Relaxed point defects in SrSiZn (P63/mmc)

Each is one defect in a periodic cell, named by the atoms that it adds and removes. Nearby atoms may have rearranged, and its site needn't be the most stable one. Unless it was free, the lattice is the bulk crystal's, which may come from another functional.

One Sr vacancy (Si28Sr27Zn28), relaxed in LDA:
83
Lattice="-8.3294 -7.2135 0 10.4117 -3.6067 0 0 0 17.8753" pbc="T T T"
Sr -4.153 -7.212 0.004
Sr -0.007 -7.204 0.004
Sr 4.173 -7.211 -0.001
Sr -2.087 -3.618 0.004
Sr 2.08 -3.615 -0.001
Sr 6.241 -3.601 -0.001
Sr 0 0 0.012
Si 2.084 -8.394 2.132
Si 8.309 -4.819 2.132
Si 2.101 -1.215 2.132
Zn 0.038 -9.638 2.231
Si -2.072 -8.418 2.248
Zn -6.283 -6.034 2.231
Zn 2.079 -6.004 2.226
Zn 6.243 -6.017 2.226
Si -4.172 -4.817 2.248
Si -0.003 -4.799 2.248
Si 4.165 -4.809 2.239
Zn -0.002 -2.362 2.231
Zn 4.172 -2.405 2.226
Zn -2.082 -6.011 2.285
Sr 0.041 -7.267 4.469
Sr 4.128 -7.258 4.469
Sr -4.232 -7.222 4.469
Sr 2.062 -3.553 4.469
Sr 6.304 -3.616 4.469
Sr -2.056 -3.544 4.469
Zn 0.038 -9.638 6.706
Si -2.072 -8.418 6.69
Zn -6.283 -6.034 6.706
Zn -2.082 -6.011 6.653
Zn 2.079 -6.004 6.711
Zn 6.243 -6.017 6.711
Si -4.172 -4.817 6.69
Si -0.003 -4.799 6.69
Si 4.165 -4.809 6.699
Zn -0.002 -2.362 6.706
Zn 4.172 -2.405 6.711
Si 2.084 -8.394 6.806
Si 8.309 -4.819 6.806
Si 2.101 -1.215 6.806
Sr -4.153 -7.212 8.934
Sr -0.007 -7.204 8.934
Sr 4.173 -7.211 8.939
Sr -2.087 -3.618 8.934
Sr 2.08 -3.615 8.939
Sr 6.241 -3.601 8.939
Sr 0 0 8.926
Si 0 -9.617 11.156
Zn -2.081 -8.417 11.177
Zn 2.083 -8.415 11.162
Si -6.246 -6.012 11.156
Si -2.082 -6.011 11.159
Si 2.082 -6.009 11.162
Si 6.245 -6.012 11.162
Zn -4.166 -4.81 11.177
Zn 0 -4.807 11.177
Zn 4.165 -4.809 11.174
Zn 8.329 -4.809 11.162
Si -0.001 -2.405 11.156
Si 4.167 -2.405 11.162
Zn 2.082 -1.203 11.162
Sr -4.167 -7.216 13.406
Sr 0.004 -7.214 13.406
Sr 4.16 -7.215 13.406
Sr -2.084 -3.603 13.406
Sr 2.083 -3.602 13.406
Sr 6.251 -3.61 13.406
Sr 0 0 13.406
Zn -2.081 -8.417 15.635
Zn -4.166 -4.81 15.635
Zn 0 -4.807 15.635
Zn 4.165 -4.809 15.639
Si 0 -9.617 15.657
Zn 2.083 -8.415 15.651
Si -6.246 -6.012 15.657
Si -2.082 -6.011 15.654
Si 2.082 -6.009 15.651
Si 6.245 -6.012 15.651
Zn 8.329 -4.809 15.651
Si -0.001 -2.405 15.657
Si 4.167 -2.405 15.651
Zn 2.082 -1.203 15.651

One Zn vacancy (Si28Sr28Zn27), relaxed in LDA:
83
Lattice="-8.3294 -7.2135 0 10.4117 -3.6067 0 0 0 17.8753" pbc="T T T"
Sr -0.001 -7.212 -0.001
Sr 4.167 -7.214 -0.001
Sr -0.001 -0.002 -0.001
Zn 0 -9.618 2.237
Si -2.083 -8.416 2.215
Si 2.082 -8.416 2.225
Zn -6.247 -6.012 2.237
Zn -2.083 -6.011 2.234
Zn 2.083 -6.011 2.237
Zn 6.247 -6.011 2.234
Si -4.164 -4.809 2.215
Si 0 -4.808 2.215
Si 4.165 -4.809 2.215
Si 8.329 -4.81 2.215
Zn 0 -2.405 2.234
Zn 4.165 -2.404 2.236
Si 2.082 -1.203 2.215
Sr -4.165 -7.211 4.477
Sr 0 -7.212 4.477
Sr 4.166 -7.214 4.477
Sr -2.082 -3.607 4.477
Sr 2.08 -3.608 4.477
Sr 6.25 -3.608 4.477
Sr -0.001 -0.001 4.477
Zn 0.002 -9.618 6.719
Si -2.076 -8.414 6.725
Si 2.082 -8.416 6.732
Zn -6.248 -6.01 6.719
Zn -2.074 -6.013 6.723
Zn 2.082 -6.013 6.719
Zn 6.242 -6.018 6.723
Si -4.167 -4.808 6.729
Si 0 -4.811 6.729
Si 4.163 -4.815 6.725
Si 8.331 -4.808 6.729
Zn -0.003 -2.397 6.723
Zn 4.165 -2.404 6.706
Si 2.078 -1.198 6.725
Sr -4.151 -7.214 8.929
Sr -2.082 -3.607 8.945
Sr 2.076 -3.594 8.929
Sr 6.239 -3.619 8.929
Sr 2.079 -10.756 9.008
Sr 0.057 -7.242 9.008
Sr 4.111 -7.249 9.008
Si -2.073 -6.012 11.148
Si 6.242 -6.019 11.148
Si -0.004 -2.396 11.148
Si 4.165 -2.404 11.147
Si -0.065 -9.651 11.163
Zn -2.091 -8.417 11.172
Si -6.186 -6.051 11.163
Si 2.086 -5.938 11.163
Zn -4.155 -4.828 11.172
Zn 0.012 -4.791 11.172
Zn 4.168 -4.801 11.172
Zn 8.308 -4.808 11.172
Zn 2.088 -1.209 11.172
Sr 2.08 -10.758 13.332
Sr 0.055 -7.242 13.332
Sr 4.112 -7.247 13.332
Sr -4.149 -7.216 13.414
Sr -2.082 -3.607 13.396
Sr 2.077 -3.592 13.414
Sr 6.237 -3.619 13.414
Zn -2.074 -8.412 15.629
Zn 2.082 -8.416 15.646
Si -2.076 -6.012 15.644
Si 6.243 -6.016 15.644
Zn -4.168 -4.807 15.625
Zn 0 -4.813 15.625
Zn 4.163 -4.818 15.629
Zn 8.333 -4.807 15.625
Si -0.002 -2.399 15.644
Zn 2.075 -1.196 15.629
Si 0.006 -9.615 15.653
Si -6.253 -6.007 15.653
Si 2.081 -6.018 15.653
Si 4.165 -2.404 15.658
Sr -4.166 -7.213 17.866
Sr -2.082 -3.607 17.866
Sr 2.082 -3.608 17.866
Sr 6.248 -3.606 17.866

One Si vacancy (Si27Sr28Zn28), relaxed in LDA:
83
Lattice="-8.3294 -7.2135 0 10.4117 -3.6067 0 0 0 17.8753" pbc="T T T"
Sr -0.02 -7.206 0.003
Sr 4.181 -7.2 0.003
Sr 0.003 -0.021 0.003
Zn -0.102 -9.686 2.239
Si -2.088 -8.406 2.217
Zn -6.137 -6.066 2.239
Zn -2.116 -6.018 2.239
Zn 6.258 -5.979 2.239
Zn 2.075 -5.889 2.239
Si -4.163 -4.766 2.216
Si -0.038 -4.829 2.216
Si 4.176 -4.809 2.217
Si 8.366 -4.832 2.216
Zn 0.022 -2.43 2.239
Zn 4.165 -2.404 2.242
Si 2.077 -1.212 2.217
Sr -4.15 -7.221 4.509
Sr -0.025 -7.203 4.469
Sr 4.186 -7.197 4.469
Sr -2.082 -3.607 4.494
Sr 2.081 -3.59 4.509
Sr 6.233 -3.616 4.509
Sr 0.003 -0.027 4.469
Si 2.082 -8.416 6.638
Zn 0 -9.619 6.676
Si -2.08 -8.415 6.729
Zn -6.246 -6.011 6.676
Zn -2.081 -6.009 6.706
Zn 2.081 -6.011 6.676
Zn 6.248 -6.013 6.706
Si -4.166 -4.808 6.726
Si -0.001 -4.81 6.726
Si 4.164 -4.811 6.729
Si 8.331 -4.809 6.726
Zn -0.002 -2.405 6.706
Zn 4.165 -2.404 6.716
Si 2.081 -1.2 6.729
Sr 2.083 -10.817 8.932
Sr -4.168 -7.21 8.94
Sr 0.002 -7.215 8.932
Sr 4.162 -7.214 8.932
Sr -2.082 -3.607 8.942
Sr 2.081 -3.611 8.94
Sr 6.252 -3.606 8.94
Si 4.165 -2.404 11.15
Si 0.002 -9.617 11.155
Zn -2.082 -8.415 11.177
Zn 2.082 -8.416 11.175
Si -6.248 -6.01 11.155
Si -2.082 -6.012 11.153
Si 2.082 -6.013 11.155
Si 6.246 -6.011 11.153
Zn -4.165 -4.808 11.177
Zn -0.001 -4.81 11.177
Zn 4.165 -4.809 11.177
Zn 8.331 -4.809 11.177
Si 0.001 -2.404 11.153
Zn 2.082 -1.203 11.177
Sr 2.082 -10.815 13.408
Sr -4.165 -7.212 13.404
Sr 0.004 -7.215 13.408
Sr 4.161 -7.216 13.408
Sr -2.082 -3.607 13.403
Sr 2.081 -3.608 13.404
Sr 6.249 -3.607 13.404
Zn -2.079 -8.417 15.629
Zn -4.164 -4.809 15.633
Zn 0 -4.808 15.633
Zn 4.162 -4.812 15.629
Zn 8.329 -4.809 15.633
Si 4.165 -2.404 15.642
Zn 2.081 -1.199 15.629
Si 0.005 -9.616 15.688
Zn 2.082 -8.416 15.665
Si -6.251 -6.008 15.688
Si -2.079 -6.011 15.655
Si 2.081 -6.016 15.688
Si 6.246 -6.015 15.655
Si -0.002 -2.402 15.655
Sr -4.147 -7.222 17.837
Sr 2.081 -3.588 17.837
Sr 6.231 -3.618 17.837
Sr -2.082 -3.607 17.854
